Relaxed point defects in MoSSe (P3m1)

Each is one defect in a periodic cell, named by the atoms that it adds and removes. Nearby atoms may have rearranged, and its site needn't be the most stable one. Unless it was free, the lattice is the bulk crystal's, which may come from another functional.

One Mo vacancy (Mo35S36Se36, net moment 0.5 μB), relaxed in r2SCAN+rVV10:
107
Lattice="-9.7211 -5.6125 0 9.7211 -5.6125 0 0 0 19.09" pbc="T T T"
Mo -4.859 -8.418 -0.002
Mo -1.618 -8.42 -0.001
Mo 1.62 -8.418 0
Mo -6.48 -5.613 0
Mo -3.24 -5.614 -0.002
Mo 0.001 -5.612 -0.002
Mo 3.239 -5.612 -0.002
Mo 6.481 -5.614 -0.002
Mo -4.863 -2.807 -0.001
Mo -1.622 -2.806 -0.002
Mo 1.62 -2.804 -0.001
Mo -0.001 0 0
Se 0.002 -9.355 1.694
Se -8.101 -6.546 1.694
Se -4.861 -6.548 1.694
Se -1.618 -6.548 1.691
Se 1.62 -6.548 1.694
Se 4.859 -6.548 1.691
Se -6.482 -3.743 1.694
Se -3.242 -3.743 1.691
Se 0 -3.74 1.691
Se 3.241 -3.74 1.691
Se 6.482 -3.743 1.691
Se -1.62 -0.935 1.694
S -4.819 -8.439 4.825
S -1.58 -8.442 4.816
S 1.62 -8.339 4.801
S -6.411 -5.653 4.801
S -3.203 -5.638 4.825
S 0.003 -5.567 4.825
S 3.237 -5.567 4.825
S 6.443 -5.638 4.825
S -4.901 -2.83 4.816
S -1.661 -2.826 4.825
S 1.62 -2.759 4.816
S -0.069 -0.04 4.801
Mo -6.434 -7.458 6.306
Mo -3.206 -7.503 6.344
Mo 0.046 -7.456 6.306
Mo 3.195 -7.456 6.306
Mo -4.86 -4.73 6.306
Mo 8.1 -4.73 6.306
Mo 1.62 -4.638 6.344
Mo -3.274 -1.89 6.344
Mo -0.047 -1.845 6.306
Mo -1.62 -4.677 6.352
Mo 4.861 -4.677 6.352
Se -4.844 -8.415 8.034
Se -1.568 -8.449 8.003
Se 1.62 -8.436 8.009
Se -9.706 -5.604 8.009
Se -6.496 -5.604 8.009
Se -3.235 -5.629 8.034
Se 0.011 -5.6 8.034
Se 3.229 -5.6 8.034
Se 6.475 -5.629 8.034
Se -4.913 -2.837 8.003
Se -1.637 -2.803 8.034
Se 1.62 -2.745 8.003
Se -3.238 -7.485 11.337
Se 0 -7.483 11.335
Se 3.24 -7.483 11.335
Se -8.101 -4.677 11.334
Se -4.86 -4.677 11.335
Se -1.62 -4.677 11.339
Se 1.62 -4.674 11.337
Se 4.861 -4.677 11.339
Se 8.101 -4.677 11.335
Se -3.243 -1.872 11.337
Se 0 -1.871 11.335
Se 3.241 -1.871 11.335
Mo 0 -9.354 13.026
Mo -4.861 -6.548 13.026
Mo -1.619 -6.548 13.03
Mo 1.62 -6.548 13.026
Mo 4.859 -6.548 13.03
Mo -6.481 -3.742 13.026
Mo -3.241 -3.743 13.03
Mo 0 -3.741 13.03
Mo 3.241 -3.741 13.03
Mo 6.481 -3.743 13.03
Mo -1.62 -0.935 13.026
Mo 1.62 -0.936 13.026
S -6.481 -7.482 14.547
S -3.241 -7.483 14.547
S 0.001 -7.484 14.547
S 3.239 -7.484 14.547
S -8.101 -4.677 14.545
S -4.862 -4.678 14.547
S -1.62 -4.677 14.549
S 1.62 -4.677 14.547
S 4.861 -4.677 14.549
S 8.102 -4.678 14.547
S -3.24 -1.871 14.547
S 0 -1.869 14.547
S 0.001 -9.355 17.573
S -8.101 -6.547 17.573
S -4.86 -6.548 17.572
S -1.619 -6.548 17.572
S 1.62 -6.547 17.572
S 4.859 -6.548 17.572
S -6.482 -3.742 17.573
S -3.242 -3.742 17.572
S 0 -3.74 17.572
S 3.24 -3.74 17.572
S 6.482 -3.742 17.572
S -1.621 -0.936 17.572
